Relaxed crystal structures

K2SiF6 (Fm-3m), relaxed in PBE:
{"group": "Fm-3m", "cell": {"a": 8.284}, "sites": [["K", "8c", 0.25, 0.25, 0.25], ["Si", "4a", 0, 0, 0], ["F", "24e", 0.2073, 0, 0]]}

K2SiF6 (P63mc), relaxed in PBE:
{"group": "P6_3mc", "cell": {"a": 5.751, "c": 9.467}, "sites": [["K", "2b", "1/3", "2/3", 0.89], ["K", "2a", 0, 0, 0.1123], ["Si", "2b", "1/3", "2/3", 0.2746], ["F", "6c", 0.1909, 0.8091, 0.3767], ["F", "6c", 0.4736, 0.5264, 0.1686]]}

BaSiF6 (R-3m), relaxed in PBE:
{"group": "R-3m", "cell": {"a": 7.336, "c": 7.066}, "sites": [["Ba", "3a", 0, 0, 0], ["Si", "3b", 0, 0, 0.5], ["F", "18h", 0.109, 0.891, 0.6432]]}

SiF4 (I-43m), relaxed in PBE:
{"group": "I-43m", "cell": {"a": 5.813}, "sites": [["Si", "2a", 0, 0, 0], ["F", "8c", 0.1566, 0.1566, 0.1566]]}

KBF4 (I-42m), relaxed in PBE:
{"group": "I-42m", "cell": {"a": 5.374, "c": 6.906}, "sites": [["K", "2a", 0, 0, 0], ["B", "2b", 0, 0, 0.5], ["F", "8i", 0.1516, 0.1516, 0.3809]]}

Li2SiF6 (P312), relaxed in PBE:
{"group": "P312", "cell": {"a": 4.898, "c": 4.515}, "sites": [["Si", "1a", 0, 0, 0], ["Li", "1c", "1/3", "2/3", 0], ["Li", "1f", "2/3", "1/3", 0.5], ["F", "6l", 0.287, 0.2894, 0.2165]]}

Li2SiF6 (P21212), relaxed in PBE:
{"group": "P2_12_12", "cell": {"a": 4.811, "b": 4.637, "c": 8.352}, "sites": [["Si", "2a", 0, 0, 0.2535], ["Li", "2a", 0, 0, 0.6116], ["Li", "2b", 0, 0.5, 0.9583], ["F", "4c", 0.2822, 0.2244, 0.245], ["F", "4c", 0.8463, 0.2027, 0.3978], ["F", "4c", 0.8431, 0.2041, 0.1043]]}

CaSiF6 (R-3), relaxed in PBE:
{"group": "R-3", "cell": {"a": 5.568, "c": 13.777}, "sites": [["Si", "3a", 0, 0, 0], ["Ca", "3b", 0, 0, 0.5], ["F", "18f", 0.1874, 0.2851, 0.0717]]}

KB2F7 (C2), relaxed in PBE:
{"group": "C2", "cell": {"a": 9.495, "b": 10.066, "c": 5.778, "beta": 129.17}, "sites": [["K", "2a", 0, 0.476, 0], ["F", "2a", 0, -0.1027, 0], ["B", "4c", 0.1971, 0.8352, 0.2022], ["F", "4c", 0.2929, -0.081, 1.1581], ["F", "4c", 0.1803, 0.7081, 1.1003], ["F", "4c", 0.2532, 0.8408, 0.488]]}

KMgF3 (Pm-3m), relaxed in PBE:
{"group": "Pm-3m", "cell": {"a": 4.054}, "sites": [["K", "1a", 0, 0, 0], ["Mg", "1b", 0.5, 0.5, 0.5], ["F", "3c", 0, 0.5, 0.5]]}
